Relaxed surfaces of CsPrTe2 (R-3m)

Miller indices refer to the conventional cell with roughly a = 4.7 Å, c = 27.2 Å. A slab's termination, or an adsorbate's site, needn't be the most stable one. Unless it was free, the lattice is the bulk crystal's, which may come from another functional.

A (10-14) slab (5 Cs, 5 Pr and 10 Te atoms), relaxed in r2SCAN+rVV10:
20
Lattice="4.664 0 0 0 10.3987 0 0 0 30.6754" pbc="T T F"
Cs 2.332 4.036 8.184
Te 0 7.118 8.191
Te 0 1.015 8.646
Pr 2.332 9.167 8.715
Te 2.332 9.236 11.782
Pr 0 1.086 11.855
Cs 0 6.212 11.887
Te 2.332 3.259 12.092
Te 0 0.91 15.076
Pr 2.332 3.107 15.338
Cs 2.332 8.307 15.338
Te 0 5.305 15.599
Te 2.332 2.956 18.584
Cs 0 0.003 18.789
Pr 0 5.129 18.821
Te 2.332 7.377 18.894
Te 0 5.2 22.029
Pr 2.332 7.446 21.96
Cs 2.332 2.179 22.491
Te 0 9.496 22.484

A (10-17) slab (12 Cs, 12 Pr and 24 Te atoms), relaxed in r2SCAN+rVV10:
48
Lattice="9.328 0 0 -2.332 12.9597 0 0 0 33.0147" pbc="T T F"
Cs 6.994 12.526 8.153
Te 0.006 9.996 9.246
Te 4.659 9.993 9.246
Te 0.003 5.743 9.897
Te 4.662 5.771 9.909
Pr 2.328 7.89 9.884
Pr 7.001 7.887 9.921
Cs 2.377 2.965 10.914
Cs 6.951 2.961 10.907
Te 0 0.16 11.912
Te 4.664 0.147 11.97
Pr 0.015 10.954 12.302
Pr 4.649 10.952 12.299
Te 2.331 8.751 12.826
Te 6.998 8.765 12.855
Cs 0 5.862 13.758
Cs 4.664 5.872 13.767
Te 2.334 3.061 14.769
Te 6.994 3.059 14.753
Pr -0.002 0.878 15.104
Pr 4.666 0.864 15.107
Te -0.01 11.643 15.449
Te 4.674 11.641 15.448
Cs 2.33 8.813 16.497
Cs 6.999 8.811 16.518
Te 0.01 5.981 17.565
Te 4.654 5.984 17.567
Pr 2.334 3.787 17.911
Pr 6.994 3.801 17.908
Te -0.002 1.604 18.246
Te 4.666 1.605 18.262
Cs 4.664 11.752 19.248
Cs 0 11.762 19.257
Te 2.33 8.859 20.16
Te 6.998 8.874 20.188
Pr -0.015 6.67 20.713
Pr 4.679 6.672 20.716
Te 6.996 4.518 21.044
Te 2.332 4.505 21.103
Cs -0.045 1.7 22.1
Cs 4.709 1.703 22.108
Pr 2.327 9.737 23.094
Pr 7 9.734 23.13
Te -0.003 11.881 23.118
Te 4.666 11.853 23.105
Te -0.006 7.628 23.769
Te 4.669 7.632 23.768
Cs 2.334 5.098 24.862

A (0001) slab (4 Cs, 4 Pr and 8 Te atoms), relaxed in r2SCAN+rVV10:
16
Lattice="4.664 0 0 0 8.0783 0 0 0 34.1709" pbc="T T F"
Cs 0 0 8.573
Te 0 2.715 10.873
Te 2.332 6.709 10.887
Pr 2.332 1.373 12.64
Pr 0 5.358 12.655
Te 2.332 4.047 14.421
Te 0 8.07 14.397
Cs 0 2.673 17.093
Cs 2.332 6.752 17.078
Te 2.332 1.354 19.773
Te 0 5.378 19.75
Pr 2.332 4.066 21.516
Pr 0 8.052 21.531
Te 0 2.716 23.284
Te 2.332 6.709 23.298
Cs 2.332 1.347 25.598

A (10-11) slab (8 Cs, 8 Pr and 16 Te atoms), relaxed in r2SCAN+rVV10:
32
Lattice="9.2941 0 0 2.3405 9.0296 0 0 0 32.3547" pbc="T T F"
Cs 2.617 8.976 8.029
Te 3.486 1.488 9.053
Te 4.633 6.046 9.063
Pr 5.574 3.388 10.38
Pr 6.773 7.869 10.406
Te 7.094 0.586 11.162
Te 8.189 5.089 11.234
Cs 1.132 2.177 12.026
Cs 2.264 6.578 12.025
Te 4.469 3.648 13.233
Te 5.63 8.19 13.236
Pr 5.871 0.886 14.178
Pr 7.015 5.411 14.189
Te 9.47 7.179 15.235
Te 8.286 2.674 15.26
Cs 2.343 4.206 16.18
Cs 3.508 8.732 16.174
Te 4.519 1.235 17.095
Te 5.675 5.759 17.119
Pr 6.934 3.022 18.176
Pr 8.13 7.527 18.166
Te 8.336 0.26 19.121
Te 9.516 4.748 19.119
Cs 2.379 1.731 20.329
Cs 3.587 6.36 20.329
Te 6.956 7.849 21.121
Te 5.711 3.323 21.192
Pr 8.373 5.069 21.949
Pr 7.231 0.521 21.974
Te 9.319 2.421 23.301
Te 10.512 6.891 23.291
Cs 3.234 3.962 24.326

A (10-14) slab (7 Cs, 7 Pr and 14 Te atoms), relaxed in r2SCAN+rVV10 with the first 6 atoms held:
28
Lattice="4.664 0 0 0 10.3987 0 0 0 37.5859" pbc="T T F"
Te 0 5.315 15.575
Te 2.332 2.992 18.556
Cs 0 0 18.793
Pr 0 5.199 18.793
Te 2.332 7.407 19.03
Te 0 5.083 22.011
Cs 2.332 4.014 8.173
Te 0 7.101 8.196
Te 0 0.992 8.661
Pr 2.332 9.147 8.741
Te 2.332 9.215 11.81
Pr 0 1.067 11.868
Cs 0 6.193 11.878
Te 2.332 3.24 12.084
Te 0 0.914 15.091
Pr 2.332 3.114 15.328
Cs 2.332 8.313 15.408
Cs 2.332 2.085 22.178
Pr 2.332 7.285 22.258
Te 0 9.485 22.495
Te 2.332 7.159 25.502
Cs 0 4.206 25.708
Pr 0 9.332 25.718
Te 2.332 1.184 25.776
Pr 2.332 1.252 28.845
Te 0 9.406 28.925
Te 0 3.298 29.39
Cs 2.332 6.385 29.412
